Relaxed surfaces of NZrMo3 (P4/mmm)

Miller indices refer to the conventional cell with roughly a = 3.2 Å, c = 7.5 Å. A slab's termination, or an adsorbate's site, needn't be the most stable one. Unless it was free, the lattice is the bulk crystal's, which may come from another functional.

A (001) slab (6 Mo, 2 N and 2 Zr atoms), relaxed in r2SCAN with the first 4 atoms held:
10
Lattice="3.2331 0 0 0 3.2331 0 0 0 26.9649" pbc="T T F"
N 0 0 12.46
Zr 1.617 1.617 12.46
Mo 0 0 14.505
Mo 1.617 1.617 15.962
Mo 0 0 7.648
Mo 1.617 1.617 8.961
Mo 0 0 10.4
Mo 0 0 17.438
Zr 1.617 1.617 19.332
N 0 0 19.601
